Relaxed crystal structures

KLiTiF6 (P21/c), relaxed in r2SCAN:
{"group": "P2_1/c", "cell": {"a": 5.513, "b": 10.772, "c": 8.386, "beta": 89.76}, "sites": [["K", "4e", 0.8037, 0.3191, 0.9934], ["Li", "4e", 0.2435, 0.0934, 0.1959], ["Ti", "4e", 0.2772, 0.0944, 0.7623], ["F", "4e", 0.1139, 0.2495, 0.7473], ["F", "4e", 0.4249, 0.9376, 0.7764], ["F", "4e", 0.1937, 0.0942, 0.9778], ["F", "4e", 0.331, 0.1037, 0.5444], ["F", "4e", 0.9837, 0.0106, 0.7101], ["F", "4e", 0.5716, 0.169, 0.7983]]}

RbLiTiF6 (P312), relaxed in r2SCAN:
{"group": "P312", "cell": {"a": 5.219, "c": 6.058}, "sites": [["Rb", "1a", 0, 0, 0], ["Li", "1d", "1/3", "2/3", 0.5], ["Ti", "1f", "2/3", "1/3", 0.5], ["F", "6l", 0.3949, 0.0211, 0.3222]]}

RbLiTiF6 (P21/c), relaxed in r2SCAN:
{"group": "P2_1/c", "cell": {"a": 5.832, "b": 10.23, "c": 8.534, "beta": 89.66}, "sites": [["Rb", "4e", 0.8148, 0.2942, 1.0065], ["Li", "4e", 0.2715, 0.0764, 0.1964], ["Ti", "4e", 0.2838, 0.0791, 0.7652], ["F", "4e", 0.1691, 0.2509, 0.7568], ["F", "4e", 0.3976, 0.9058, 0.7792], ["F", "4e", 0.2161, 0.0822, 0.9804], ["F", "4e", 0.3296, 0.088, 0.552], ["F", "4e", 0.9945, 0.006, 0.7224], ["F", "4e", 0.5875, 0.1259, 0.8001]]}

K2NaTiOF5 (I4mm), relaxed in r2SCAN:
{"group": "I4mm", "cell": {"a": 5.855, "c": 8.357}, "sites": [["K", "4b", 0, 0.5, 0], ["Na", "2a", 0, 0, 0.2434], ["Ti", "2a", 0, 0, 0.7622], ["O", "2a", 0, 0, 0.9651], ["F", "2a", 0, 0, 0.5106], ["F", "8c", 0.2317, 0.2317, 0.7361]]}

K2NaTiOF5 (I4), relaxed in r2SCAN:
{"group": "I4", "cell": {"a": 5.839, "c": 8.392}, "sites": [["K", "4b", 0, 0.5, 0], ["Na", "2a", 0, 0, 0.2461], ["Ti", "2a", 0, 0, 0.7654], ["O", "2a", 0, 0, 0.9675], ["F", "2a", 0, 0, 0.5142], ["F", "8c", 0.2582, 0.2037, 0.7401]]}
